Relaxed structures: P63/mmc MoS2(0001) on Pnma NaMgF3(010)

10 cells of MoS2(0001) on 3 of NaMgF3(010), with [1-100] along [100]; the film is strained by −0.4% and −1.0% in the plane and +0.9% along its normal. The learned potential PET-MAD placed the film on the substrate, for up to three pairs of terminations. DFT then relaxed up to 6 Å on each side of the interface, with the rest of the substrate held and the rest of the film rigid, and the same atoms of each slab alone.

The interface (90 F, 30 Mg, 40 Mo, 30 Na and 80 S atoms), relaxed in r2SCAN+rVV10:
270
Lattice="0 5.4421 0 -15.8064 0 0 0 0 56" pbc="T T F"
F -12.762 2.548 7.103
F -7.494 2.548 7.103
F -2.225 2.548 7.103
F -10.949 5.267 7.105
F -5.681 5.267 7.105
F -0.412 5.267 7.105
Na -13.104 0.33 7.28
Na -7.835 0.33 7.28
Na -2.566 0.33 7.28
Na -10.606 3.05 7.276
Na -5.337 3.05 7.276
Na -0.069 3.05 7.276
F -14.783 1.641 8.648
F -9.515 1.641 8.648
F -4.246 1.641 8.648
F -14.198 4.364 8.65
F -8.93 4.364 8.65
F -3.661 4.364 8.65
Mg -15.797 0.006 9.004
Mg -10.528 0.006 9.004
Mg -5.259 0.006 9.004
Mg -13.184 2.728 9.002
Mg -7.915 2.728 9.002
Mg -2.647 2.728 9.002
F -12.14 1.087 9.382
F -6.871 1.087 9.382
F -1.603 1.087 9.382
F -11.57 3.808 9.384
F -6.302 3.808 9.384
F -1.033 3.808 9.384
F -15.308 0.169 10.914
F -10.039 0.169 10.914
F -4.771 0.169 10.914
Na -10.619 2.422 10.932
Na -5.35 2.422 10.932
Na -0.081 2.422 10.932
F -13.672 2.887 10.914
F -8.403 2.887 10.914
F -3.135 2.887 10.914
Na -13.095 5.144 10.929
Na -7.826 5.144 10.929
Na -2.557 5.144 10.929
F -12.124 1.101 12.437
F -6.855 1.101 12.437
F -1.586 1.101 12.437
F -11.586 3.822 12.437
F -6.317 3.822 12.437
F -1.048 3.822 12.437
Mg -10.538 0 12.817
Mg -5.269 0 12.817
Mg 0 0 12.817
Mg -13.172 2.721 12.817
Mg -7.903 2.721 12.817
Mg -2.634 2.721 12.817
F -14.758 1.62 13.198
F -9.489 1.62 13.198
F -4.22 1.62 13.198
F -14.22 4.341 13.198
F -8.952 4.341 13.198
F -3.683 4.341 13.198
Na -13.246 0.296 14.706
Na -7.977 0.296 14.706
Na -2.709 0.296 14.706
F -12.663 2.548 14.706
F -7.394 2.548 14.706
F -2.125 2.548 14.706
Na -15.732 3.017 14.706
Na -10.463 3.017 14.706
Na -5.195 3.017 14.706
F -11.047 5.269 14.706
F -5.778 5.269 14.706
F -0.509 5.269 14.706
F -14.758 1.62 16.213
F -9.489 1.62 16.213
F -4.22 1.62 16.213
F -14.22 4.341 16.213
F -8.952 4.341 16.213
F -3.683 4.341 16.213
Mg -10.538 0 16.594
Mg -5.269 0 16.594
Mg 0 0 16.594
Mg -13.172 2.721 16.594
Mg -7.903 2.721 16.594
Mg -2.634 2.721 16.594
F -12.124 1.101 16.974
F -6.855 1.101 16.974
F -1.586 1.101 16.974
F -11.586 3.822 16.974
F -6.317 3.822 16.974
F -1.048 3.822 16.974
F -15.297 0.173 18.482
F -10.028 0.173 18.482
F -4.76 0.173 18.482
Na -10.612 2.425 18.482
Na -5.343 2.425 18.482
Na -0.074 2.425 18.482
F -13.681 2.894 18.482
F -8.412 2.894 18.482
F -3.143 2.894 18.482
Na -13.098 5.146 18.482
Na -7.829 5.146 18.482
Na -2.56 5.146 18.482
F -12.119 1.105 19.985
F -6.852 1.107 19.999
F -1.582 1.102 19.989
F -11.588 3.828 19.999
F -6.321 3.826 19.984
F -1.052 3.823 19.989
Mg -10.536 0.004 20.38
Mg -13.171 2.715 20.376
Mg -7.904 2.725 20.38
Mg -2.635 2.714 20.376
Mg -5.269 5.436 20.376
Mg 0.001 5.435 20.376
F -14.756 1.614 20.796
F -9.489 1.627 20.796
F -4.221 1.614 20.796
F -14.22 4.335 20.796
F -8.951 4.348 20.796
F -3.684 4.336 20.796
F -12.66 2.554 22.272
F -7.402 2.588 22.282
F -2.129 2.557 22.271
F -11.039 5.309 22.282
F -5.781 5.274 22.272
F -0.505 5.279 22.271
Na -13.269 0.253 22.366
Na -8.005 0.28 22.369
Na -2.727 0.254 22.367
Na -15.713 2.975 22.366
Na -10.436 3.001 22.368
Na -5.172 2.973 22.367
F -14.669 1.532 23.913
F -4.131 1.541 23.916
F -9.403 1.567 23.923
F -14.31 4.263 23.916
F -9.037 4.288 23.923
F -3.772 4.253 23.913
Mg -5.327 0.017 24.141
Mg -13.113 2.739 24.141
Mg -10.595 0.037 24.167
Mg -0.068 0.004 24.151
Mg -2.566 2.725 24.151
Mg -7.846 2.758 24.167
F -1.569 1.122 24.541
F -6.796 1.185 24.534
F -1.066 3.843 24.541
F -11.645 3.907 24.535
F -12.075 1.18 24.595
F -6.365 3.901 24.595
S -14.738 2.681 27.182
S -11.592 2.677 27.209
S -8.42 2.676 27.185
S -5.263 2.673 27.194
S -2.123 2.678 27.189
S -13.172 5.394 27.194
S -10.016 5.397 27.185
S -6.843 5.398 27.209
S -3.698 5.402 27.182
S -0.506 5.399 27.189
Mo -0.523 1.775 28.737
Mo -8.425 4.494 28.75
Mo -2.106 4.496 28.737
Mo -13.168 1.768 28.761
Mo -10.01 1.773 28.75
Mo -6.842 1.77 28.758
Mo -3.69 1.77 28.758
Mo -14.745 4.491 28.758
Mo -11.594 4.491 28.758
Mo -5.268 4.489 28.761
S -14.756 2.673 30.315
S -11.587 2.675 30.322
S -8.429 2.678 30.311
S -5.264 2.674 30.325
S -2.1 2.683 30.305
S -13.171 5.395 30.325
S -10.007 5.399 30.311
S -6.849 5.396 30.322
S -3.679 5.394 30.315
S -0.528 5.404 30.305
S -13.168 1.775 33.43
S -10.006 1.775 33.43
S -6.845 1.775 33.43
S -3.684 1.775 33.43
S -0.523 1.775 33.43
S -14.748 4.496 33.43
S -11.587 4.496 33.43
S -8.426 4.496 33.43
S -5.264 4.496 33.43
S -2.103 4.496 33.43
Mo -14.748 2.68 34.991
Mo -11.587 2.68 34.991
Mo -8.426 2.68 34.991
Mo -5.265 2.68 34.991
Mo -2.103 2.68 34.991
Mo -13.168 5.402 34.991
Mo -10.007 5.402 34.991
Mo -6.845 5.402 34.991
Mo -3.684 5.402 34.991
Mo -0.523 5.402 34.991
S -13.168 1.776 36.553
S -10.006 1.776 36.553
S -6.845 1.776 36.553
S -3.684 1.776 36.553
S -0.523 1.776 36.553
S -14.748 4.497 36.553
S -11.587 4.497 36.553
S -8.426 4.497 36.553
S -5.264 4.497 36.553
S -2.103 4.497 36.553
S -14.752 2.684 39.693
S -11.591 2.684 39.693
S -8.429 2.684 39.693
S -5.268 2.684 39.693
S -2.107 2.684 39.693
S -13.171 5.405 39.693
S -10.01 5.405 39.693
S -6.849 5.405 39.693
S -3.687 5.405 39.693
S -0.526 5.405 39.693
Mo -13.171 1.78 41.255
Mo -10.01 1.78 41.255
Mo -6.849 1.78 41.255
Mo -3.687 1.78 41.255
Mo -0.526 1.78 41.255
Mo -14.752 4.501 41.255
Mo -11.591 4.501 41.255
Mo -8.429 4.501 41.255
Mo -5.268 4.501 41.255
Mo -2.107 4.501 41.255
S -14.752 2.686 42.816
S -11.59 2.686 42.816
S -8.429 2.686 42.816
S -5.268 2.686 42.816
S -2.107 2.686 42.816
S -13.171 5.406 42.816
S -10.01 5.406 42.816
S -6.849 5.406 42.816
S -3.687 5.406 42.816
S -0.526 5.406 42.816
S -13.174 1.781 45.866
S -10.013 1.781 45.866
S -6.852 1.781 45.866
S -3.69 1.781 45.866
S -0.529 1.781 45.866
S -14.755 4.502 45.866
S -11.594 4.502 45.866
S -8.432 4.502 45.866
S -5.271 4.502 45.866
S -2.11 4.502 45.866
Mo -14.755 2.685 47.427
Mo -11.594 2.685 47.427
Mo -8.433 2.685 47.427
Mo -5.271 2.685 47.427
Mo -2.11 2.685 47.427
Mo -13.175 5.406 47.427
Mo -10.013 5.406 47.427
Mo -6.852 5.406 47.427
Mo -3.691 5.406 47.427
Mo -0.529 5.406 47.427
S -13.173 1.781 48.988
S -10.012 1.781 48.988
S -6.851 1.781 48.988
S -3.69 1.781 48.988
S -0.528 1.781 48.988
S -14.754 4.502 48.988
S -11.593 4.502 48.988
S -8.431 4.502 48.988
S -5.27 4.502 48.988
S -2.109 4.502 48.988

The strained slab of P63/mmc MoS2(0001) alone (40 Mo and 80 S atoms), relaxed in r2SCAN+rVV10:
120
Lattice="0 5.4421 0 -15.8064 0 0 0 0 35.84" pbc="T T F"
S -14.749 2.703 7.054
S -11.587 2.703 7.054
S -8.426 2.703 7.055
S -5.265 2.703 7.054
S -2.103 2.703 7.054
S -13.168 5.424 7.055
S -10.007 5.423 7.055
S -6.846 5.423 7.055
S -3.684 5.423 7.054
S -0.522 5.424 7.054
Mo -13.169 1.797 8.616
Mo -10.008 1.796 8.616
Mo -6.846 1.796 8.616
Mo -3.685 1.797 8.615
Mo -0.524 1.796 8.615
Mo -14.749 4.517 8.615
Mo -11.588 4.517 8.616
Mo -8.427 4.518 8.616
Mo -5.266 4.517 8.615
Mo -2.104 4.518 8.615
S -14.749 2.703 10.176
S -11.588 2.703 10.177
S -8.426 2.703 10.176
S -5.264 2.704 10.176
S -2.104 2.704 10.175
S -13.168 5.424 10.176
S -10.007 5.424 10.178
S -6.845 5.424 10.176
S -3.685 5.425 10.175
S -0.523 5.424 10.176
S -13.169 1.793 13.227
S -10.008 1.793 13.227
S -6.847 1.793 13.227
S -3.686 1.793 13.227
S -0.524 1.793 13.227
S -14.75 4.514 13.227
S -11.589 4.514 13.227
S -8.428 4.514 13.227
S -5.266 4.514 13.227
S -2.105 4.514 13.227
Mo -14.75 2.699 14.789
Mo -11.589 2.699 14.789
Mo -8.428 2.699 14.789
Mo -5.266 2.699 14.789
Mo -2.105 2.699 14.789
Mo -13.169 5.42 14.789
Mo -10.008 5.42 14.789
Mo -6.847 5.42 14.789
Mo -3.686 5.42 14.789
Mo -0.524 5.42 14.789
S -13.169 1.794 16.351
S -10.008 1.794 16.351
S -6.847 1.794 16.351
S -3.685 1.794 16.351
S -0.524 1.794 16.351
S -14.75 4.515 16.351
S -11.589 4.515 16.351
S -8.427 4.515 16.351
S -5.266 4.515 16.351
S -2.105 4.515 16.351
S -14.753 2.703 19.491
S -11.592 2.703 19.491
S -8.431 2.703 19.491
S -5.27 2.703 19.491
S -2.108 2.703 19.491
S -13.173 5.424 19.491
S -10.011 5.424 19.491
S -6.85 5.424 19.491
S -3.689 5.424 19.491
S -0.528 5.424 19.491
Mo -13.173 1.798 21.053
Mo -10.011 1.798 21.053
Mo -6.85 1.798 21.053
Mo -3.689 1.798 21.053
Mo -0.528 1.798 21.053
Mo -14.753 4.519 21.053
Mo -11.592 4.519 21.053
Mo -8.431 4.519 21.053
Mo -5.27 4.519 21.053
Mo -2.108 4.519 21.053
S -14.753 2.704 22.614
S -11.592 2.704 22.614
S -8.431 2.704 22.614
S -5.27 2.704 22.614
S -2.108 2.704 22.614
S -13.173 5.425 22.614
S -10.011 5.425 22.614
S -6.85 5.425 22.614
S -3.689 5.425 22.614
S -0.528 5.425 22.614
S -13.176 1.799 25.664
S -10.015 1.799 25.664
S -6.853 1.799 25.664
S -3.692 1.799 25.664
S -0.531 1.799 25.664
S -14.757 4.521 25.664
S -11.595 4.521 25.664
S -8.434 4.521 25.664
S -5.273 4.521 25.664
S -2.111 4.521 25.664
Mo -14.757 2.703 27.225
Mo -11.596 2.703 27.225
Mo -8.434 2.703 27.225
Mo -5.273 2.703 27.225
Mo -2.112 2.703 27.225
Mo -13.176 5.424 27.225
Mo -10.015 5.424 27.225
Mo -6.854 5.424 27.225
Mo -3.692 5.424 27.225
Mo -0.531 5.424 27.225
S -13.175 1.799 28.786
S -10.014 1.799 28.786
S -6.853 1.799 28.786
S -3.691 1.799 28.786
S -0.53 1.799 28.786
S -14.756 4.52 28.786
S -11.594 4.52 28.786
S -8.433 4.52 28.786
S -5.272 4.52 28.786
S -2.111 4.52 28.786

The interface (90 F, 30 Mg, 40 Mo, 30 Na and 80 S atoms), relaxed in r2SCAN+rVV10:
270
Lattice="0 5.4421 0 -15.8064 0 0 0 0 56" pbc="T T F"
F -12.057 1.197 6.994
F -6.788 1.197 6.994
F -1.519 1.197 6.994
F -11.655 3.922 6.983
F -6.387 3.922 6.983
F -1.118 3.922 6.983
Mg -10.616 0.027 7.45
Mg -5.347 0.027 7.45
Mg -0.078 0.027 7.45
Mg -13.093 2.751 7.451
Mg -7.824 2.751 7.451
Mg -2.555 2.751 7.451
F -14.654 1.542 7.684
F -9.385 1.542 7.684
F -4.116 1.542 7.684
F -14.326 4.262 7.682
F -9.057 4.262 7.682
F -3.788 4.262 7.682
Na -13.281 0.273 9.244
Na -8.012 0.273 9.244
Na -2.743 0.273 9.244
Na -15.694 2.989 9.243
Na -10.425 2.989 9.243
Na -5.156 2.989 9.243
F -12.655 2.574 9.327
F -7.386 2.574 9.327
F -2.118 2.574 9.327
F -11.055 5.287 9.327
F -5.786 5.287 9.327
F -0.518 5.287 9.327
F -14.75 1.612 10.808
F -9.482 1.612 10.808
F -4.213 1.612 10.808
F -14.228 4.332 10.808
F -8.96 4.332 10.808
F -3.691 4.332 10.808
Mg -13.17 2.719 11.223
Mg -7.901 2.719 11.223
Mg -2.633 2.719 11.223
Mg -10.538 5.439 11.223
Mg -5.269 5.439 11.223
Mg -0.001 5.439 11.223
F -12.117 1.108 11.609
F -6.848 1.108 11.609
F -1.58 1.108 11.609
F -11.592 3.83 11.615
F -6.324 3.83 11.615
F -1.055 3.83 11.615
F -15.297 0.173 13.118
F -10.028 0.173 13.118
F -4.76 0.173 13.118
Na -10.612 2.425 13.118
Na -5.343 2.425 13.118
Na -0.074 2.425 13.118
F -13.681 2.894 13.118
F -8.412 2.894 13.118
F -3.143 2.894 13.118
Na -13.098 5.146 13.118
Na -7.829 5.146 13.118
Na -2.56 5.146 13.118
F -12.124 1.101 14.626
F -6.855 1.101 14.626
F -1.586 1.101 14.626
F -11.586 3.822 14.626
F -6.317 3.822 14.626
F -1.048 3.822 14.626
Mg -10.538 0 15.006
Mg -5.269 0 15.006
Mg 0 0 15.006
Mg -13.172 2.721 15.006
Mg -7.903 2.721 15.006
Mg -2.634 2.721 15.006
F -14.758 1.62 15.387
F -9.489 1.62 15.387
F -4.22 1.62 15.387
F -14.22 4.341 15.387
F -8.952 4.341 15.387
F -3.683 4.341 15.387
Na -13.246 0.296 16.895
Na -7.977 0.296 16.895
Na -2.709 0.296 16.895
F -12.663 2.548 16.895
F -7.394 2.548 16.895
F -2.125 2.548 16.895
Na -15.732 3.017 16.895
Na -10.463 3.017 16.895
Na -5.195 3.017 16.895
F -11.047 5.269 16.895
F -5.778 5.269 16.895
F -0.509 5.269 16.895
F -14.758 1.62 18.402
F -9.489 1.62 18.402
F -4.22 1.62 18.402
F -14.22 4.341 18.402
F -8.952 4.341 18.402
F -3.683 4.341 18.402
Mg -10.538 0 18.783
Mg -5.269 0 18.783
Mg 0 0 18.783
Mg -13.172 2.721 18.783
Mg -7.903 2.721 18.783
Mg -2.634 2.721 18.783
F -12.124 1.101 19.163
F -6.855 1.101 19.163
F -1.586 1.101 19.163
F -11.586 3.822 19.163
F -6.317 3.822 19.163
F -1.048 3.822 19.163
F -15.309 0.169 20.691
F -10.044 0.172 20.689
F -4.77 0.174 20.683
Na -10.616 2.427 20.682
Na -5.342 2.431 20.679
Na -0.073 2.427 20.681
F -13.667 2.891 20.692
F -8.403 2.892 20.686
F -3.131 2.895 20.684
Na -13.096 5.147 20.681
Na -7.833 5.151 20.679
Na -2.559 5.151 20.68
F -12.142 1.083 22.223
F -6.875 1.093 22.215
F -1.604 1.094 22.216
F -11.57 3.807 22.222
F -6.299 3.817 22.214
F -1.031 3.809 22.219
Mg -15.801 0.011 22.606
Mg -10.53 0.006 22.606
Mg -5.259 0.016 22.593
Mg -13.179 2.726 22.61
Mg -7.912 2.736 22.598
Mg -2.647 2.734 22.596
F -4.258 1.665 22.932
F -8.917 4.381 22.939
F -3.65 4.383 22.939
F -14.789 1.652 22.954
F -9.518 1.653 22.956
F -14.196 4.369 22.965
Na -7.832 0.33 24.326
Na -0.082 3.044 24.33
Na -5.322 3.054 24.338
Na -13.104 0.314 24.351
Na -2.596 0.327 24.353
Na -10.585 3.037 24.363
F -12.736 2.523 24.501
F -2.237 2.545 24.495
F -7.478 2.567 24.489
F -10.953 5.243 24.502
F -5.673 5.284 24.49
F -0.444 5.271 24.493
S -14.014 1.23 27.27
S -10.847 1.24 27.27
S -7.688 1.225 27.277
S -4.527 1.232 27.268
S -1.36 1.231 27.275
S -15.586 3.948 27.276
S -6.111 3.947 27.277
S -12.431 3.957 27.272
S -9.265 3.951 27.267
S -2.946 3.956 27.269
Mo -15.591 0.324 28.834
Mo -12.428 0.329 28.833
Mo -9.27 0.326 28.835
Mo -6.106 0.322 28.833
Mo -2.944 0.328 28.835
Mo -14.007 3.047 28.835
Mo -7.687 3.043 28.834
Mo -4.526 3.048 28.835
Mo -1.366 3.046 28.833
Mo -10.85 3.05 28.834
S -14.009 1.231 30.396
S -10.849 1.237 30.397
S -7.688 1.228 30.398
S -4.526 1.231 30.396
S -1.364 1.231 30.398
S -15.59 3.95 30.396
S -6.107 3.949 30.398
S -12.427 3.955 30.398
S -9.27 3.951 30.396
S -2.945 3.954 30.396
S -15.59 0.331 33.52
S -12.429 0.331 33.52
S -9.268 0.331 33.52
S -6.106 0.331 33.52
S -2.945 0.331 33.52
S -14.01 3.052 33.52
S -10.848 3.052 33.52
S -7.687 3.052 33.52
S -4.526 3.052 33.52
S -1.365 3.052 33.52
Mo -14.01 1.237 35.081
Mo -10.848 1.237 35.081
Mo -7.687 1.237 35.081
Mo -4.526 1.237 35.081
Mo -1.365 1.237 35.081
Mo -15.59 3.958 35.081
Mo -12.429 3.958 35.081
Mo -9.268 3.958 35.081
Mo -6.107 3.958 35.081
Mo -2.945 3.958 35.081
S -15.59 0.332 36.643
S -12.429 0.332 36.643
S -9.268 0.332 36.643
S -6.106 0.332 36.643
S -2.945 0.332 36.643
S -14.01 3.053 36.643
S -10.848 3.053 36.643
S -7.687 3.053 36.643
S -4.526 3.053 36.643
S -1.365 3.053 36.643
S -14.013 1.24 39.783
S -10.852 1.24 39.783
S -7.691 1.24 39.783
S -4.529 1.24 39.783
S -1.368 1.24 39.783
S -15.594 3.961 39.783
S -12.432 3.961 39.783
S -9.271 3.961 39.783
S -6.11 3.961 39.783
S -2.949 3.961 39.783
Mo -15.594 0.336 41.345
Mo -12.432 0.336 41.345
Mo -9.271 0.336 41.345
Mo -6.11 0.336 41.345
Mo -2.949 0.336 41.345
Mo -14.013 3.057 41.345
Mo -10.852 3.057 41.345
Mo -7.691 3.057 41.345
Mo -4.529 3.057 41.345
Mo -1.368 3.057 41.345
S -14.013 1.242 42.906
S -10.852 1.242 42.906
S -7.691 1.242 42.906
S -4.529 1.242 42.906
S -1.368 1.242 42.906
S -15.594 3.963 42.906
S -12.432 3.963 42.906
S -9.271 3.963 42.906
S -6.11 3.963 42.906
S -2.949 3.963 42.906
S -15.597 0.337 45.956
S -12.436 0.337 45.956
S -9.274 0.337 45.956
S -6.113 0.337 45.956
S -2.952 0.337 45.956
S -14.016 3.058 45.956
S -10.855 3.058 45.956
S -7.694 3.058 45.956
S -4.532 3.058 45.956
S -1.371 3.058 45.956
Mo -14.017 1.241 47.517
Mo -10.855 1.241 47.517
Mo -7.694 1.241 47.517
Mo -4.533 1.241 47.517
Mo -1.371 1.241 47.517
Mo -15.597 3.962 47.517
Mo -12.436 3.962 47.517
Mo -9.275 3.962 47.517
Mo -6.113 3.962 47.517
Mo -2.952 3.962 47.517
S -15.596 0.337 49.078
S -12.435 0.337 49.078
S -9.274 0.337 49.078
S -6.112 0.337 49.078
S -2.951 0.337 49.078
S -14.015 3.058 49.078
S -10.854 3.058 49.078
S -7.693 3.058 49.078
S -4.532 3.058 49.078
S -1.37 3.058 49.078
